Relaxed structures from a DFT study of these cases:
- a layer of atomic N on the Rh(111) surface; 10.6 N atoms/nm²
- subsurface interstitial N under the Rh(111) surface
- inward diffusion of N at the Rh(111) surface
- outward diffusion of N at the Rh(111) surface
- the transition state for diffusion of N into the Rh(111) surface

They can include metastable forms, forms that only their symmetry keeps from distorting, and reference structures, such as a clean host or a free molecule. Many lattices were held, and may come from another functional. Learned potentials proposed many of the starting structures, and made any amorphous part.

A slab (6 N and 54 Rh atoms), relaxed in rev-vdW-DF2 with the first 18 atoms held:
60
Lattice="8.0755 0 0 -4.0377 6.9936 0 0 0 24.5" pbc="T T F"
Rh 1.346 0.777 5.5
Rh 4.038 0.777 5.5
Rh 6.73 0.777 5.5
Rh 0 3.108 5.5
Rh 2.692 3.108 5.5
Rh 5.384 3.108 5.5
Rh -1.346 5.439 5.5
Rh 1.346 5.439 5.5
Rh 4.038 5.439 5.5
Rh 0 0 7.698
Rh 2.692 0 7.698
Rh 5.384 0 7.698
Rh -1.346 2.331 7.698
Rh 1.346 2.331 7.698
Rh 4.038 2.331 7.698
Rh -2.692 4.662 7.698
Rh 0 4.662 7.698
Rh 2.692 4.662 7.698
Rh 4.038 3.886 9.843
Rh -0.001 1.554 9.875
Rh 2.692 1.554 9.875
Rh 5.381 1.552 9.877
Rh -1.346 3.888 9.874
Rh 1.346 3.885 9.875
Rh -2.689 6.215 9.874
Rh -0.007 6.212 9.866
Rh 2.688 6.215 9.877
Rh 4.034 0.746 12.069
Rh 1.349 0.771 12.103
Rh 6.724 0.774 12.102
Rh -0.003 3.114 12.103
Rh 2.64 3.078 12.066
Rh 5.442 3.076 12.057
Rh -1.325 5.452 12.096
Rh 1.318 5.452 12.069
Rh 4.039 5.506 12.057
N 4.08 3.91 13.291
Rh 0.004 0.035 14.313
Rh -1.313 2.317 14.313
Rh 1.315 2.313 14.277
Rh -0.012 4.653 14.291
Rh -1.36 6.988 14.291
Rh 1.333 6.986 14.271
Rh 4.035 2.256 14.398
Rh 2.625 4.698 14.398
Rh -2.625 4.7 14.475
Rh 0.013 1.562 16.544
Rh 5.437 1.518 16.552
Rh 2.708 1.559 16.615
Rh 1.358 3.898 16.615
Rh 0.052 6.246 16.576
Rh 2.687 6.281 16.552
Rh -1.348 3.872 16.813
Rh -2.705 6.221 16.813
Rh 4.056 3.896 16.889
N 1.26 2.282 17.703
N 2.75 0.024 17.762
N 5.404 2.895 17.824
N 0.05 4.701 17.762
N 3.863 5.564 17.824

A slab (6 N and 54 Rh atoms), relaxed in rev-vdW-DF2 with the first 18 atoms held:
60
Lattice="8.0755 0 0 -4.0377 6.9936 0 0 0 24.5" pbc="T T F"
Rh 1.346 0.777 5.5
Rh 4.038 0.777 5.5
Rh 6.73 0.777 5.5
Rh 0 3.108 5.5
Rh 2.692 3.108 5.5
Rh 5.384 3.108 5.5
Rh -1.346 5.439 5.5
Rh 1.346 5.439 5.5
Rh 4.038 5.439 5.5
Rh 0 0 7.698
Rh 2.692 0 7.698
Rh 5.384 0 7.698
Rh -1.346 2.331 7.698
Rh 1.346 2.331 7.698
Rh 4.038 2.331 7.698
Rh -2.692 4.662 7.698
Rh 0 4.662 7.698
Rh 2.692 4.662 7.698
Rh -0.002 6.215 9.841
Rh -0.001 1.554 9.873
Rh 2.692 1.554 9.878
Rh 5.383 1.554 9.883
Rh -1.345 3.888 9.877
Rh 1.346 3.886 9.878
Rh 4.037 3.885 9.878
Rh -2.69 6.216 9.877
Rh 2.692 6.216 9.883
Rh 1.344 0.772 12.084
Rh 4.032 0.777 12.056
Rh 6.727 0.775 12.089
Rh -0.005 3.11 12.084
Rh 2.699 3.112 12.082
Rh 5.388 3.113 12.081
Rh -1.342 5.442 12.072
Rh 1.343 5.434 12.056
Rh 4.044 5.441 12.081
Rh 1.324 2.319 14.243
Rh 1.322 6.98 14.243
Rh 0.008 0.028 14.276
Rh 4.043 2.249 14.307
Rh -1.318 2.325 14.276
Rh -0.009 4.661 14.251
Rh 2.623 4.708 14.307
Rh -1.352 6.987 14.251
Rh -2.61 4.71 14.364
N 4.027 3.879 15.299
Rh 5.419 1.484 16.532
Rh 0 1.554 16.49
Rh 0.03 6.234 16.541
Rh 2.649 6.282 16.532
Rh 2.7 1.545 16.592
Rh 1.342 3.897 16.592
Rh -1.358 3.859 16.815
Rh -2.72 6.219 16.815
Rh 4.032 3.882 17.225
N 2.746 0.013 17.742
N 1.245 2.273 17.656
N 0.038 4.703 17.742
N 5.499 2.804 17.858
N 3.832 5.691 17.858
